Relaxed structures from a DFT study of Si on Hf's site paired with one Hf vacancy in HfSi2 (Cmcm)

They can include metastable forms and reference structures, such as a clean host or a free molecule. Learned potentials proposed many of the starting structures, and made any amorphous part.

A periodic cell (Hf34Si73), relaxed in r2SCAN:
107
Lattice="10.9682 0 0 -5.4841 7.2948 10.9243 5.4841 -7.2948 10.9243" pbc="T T T"
Si 1.813 -0.796 2.705
Si 5.465 -0.779 2.7
Si 9.129 -0.788 2.704
Hf -0.013 1.536 2.696
Hf 3.636 1.534 2.707
Hf 7.297 1.534 2.706
Hf 3.639 -1.563 4.525
Hf 10.96 -1.559 4.517
Hf 7.295 -1.534 4.537
Si 1.81 0.757 4.523
Si 5.467 0.765 4.529
Si 9.129 0.766 4.524
Hf -0.011 1.534 6.344
Hf 3.636 1.538 6.344
Si -1.831 3.642 6.341
Si 1.806 3.645 6.337
Si 5.466 3.643 6.341
Si 3.592 -3.61 6.373
Si 7.353 -3.596 6.366
Si 10.958 -3.636 6.361
Si 1.808 -0.78 6.356
Si 5.466 -0.775 6.359
Si 9.135 -0.773 6.351
Hf 7.299 1.54 6.351
Si 9.133 -3.631 8.177
Si 12.773 -3.626 8.182
Hf 3.633 -1.497 8.195
Hf 7.313 -1.487 8.208
Hf 10.945 -1.521 8.19
Si 1.806 0.79 8.183
Si 5.461 0.784 8.169
Si 9.139 0.779 8.173
Si 3.634 3.649 8.169
Si -0.015 3.653 8.176
Si 7.305 3.657 8.163
Si 5.471 -3.507 8.289
Hf 9.105 -5.755 9.975
Hf 12.794 -5.75 9.973
Hf 5.471 -5.732 9.988
Si 3.627 -3.625 10.018
Si 7.313 -3.621 10.02
Si 10.948 -3.637 10.011
Si 1.803 -0.765 10.008
Hf -0.023 1.543 10.016
Hf 3.643 1.539 10.003
Hf 7.298 1.553 9.97
Si -1.847 3.656 9.98
Si 1.812 3.651 9.993
Si 5.469 3.65 9.976
Si -3.658 6.541 9.966
Si -0.019 6.514 9.993
Si 3.632 6.547 9.969
Si 5.455 -0.67 10.051
Si 9.143 -0.68 10.051
Si 7.299 -6.543 11.805
Si 10.95 -6.513 11.798
Si 14.608 -6.534 11.803
Si 5.467 -3.622 11.827
Si 9.13 -3.633 11.827
Si 12.773 -3.63 11.823
Hf 3.628 -1.526 11.838
Hf 7.298 -1.515 11.809
Si 1.817 0.771 11.822
Si -0.012 3.662 11.826
Si 3.636 3.656 11.822
Hf -1.851 5.738 11.817
Hf 5.473 5.74 11.802
Hf 1.816 5.763 11.806
Hf 10.958 -1.528 11.855
Si 5.599 0.935 11.908
Si 8.978 0.93 11.906
Si 7.294 3.573 11.854
Si 3.64 -3.651 13.634
Si 10.951 -3.656 13.641
Si 7.295 -3.64 13.633
Si 5.502 -0.672 13.63
Si 9.07 -0.65 13.64
Hf -0.014 1.543 13.619
Si -1.894 3.572 13.627
Si 1.817 3.649 13.629
Si 5.506 3.574 13.625
Si 1.827 -0.721 13.67
Hf 3.631 1.535 13.654
Si 5.471 -3.637 15.441
Hf 3.652 -1.545 15.443
Hf 10.952 -1.543 15.422
Si 5.604 0.893 15.377
Si -0.013 3.64 15.434
Si 7.293 3.554 15.401
Si 3.645 3.652 15.445
Si 9.118 -3.64 15.451
Si 12.786 -3.635 15.461
Hf 7.286 -1.532 15.467
Si 1.691 0.814 15.544
Si 9.101 0.846 15.456
Si 5.458 -0.703 17.232
Si 9.16 -0.718 17.247
Si 1.803 -0.789 17.264
Hf 3.66 1.537 17.264
Hf 7.285 1.547 17.308
Si 0.001 2.082 17.524
Si 1.716 0.776 19.013
Si 9.227 0.782 19.033
Hf 10.95 -1.56 19.108
Hf 3.664 -1.546 19.078
Hf 7.283 -1.541 19.066
Si 5.462 0.759 19.102
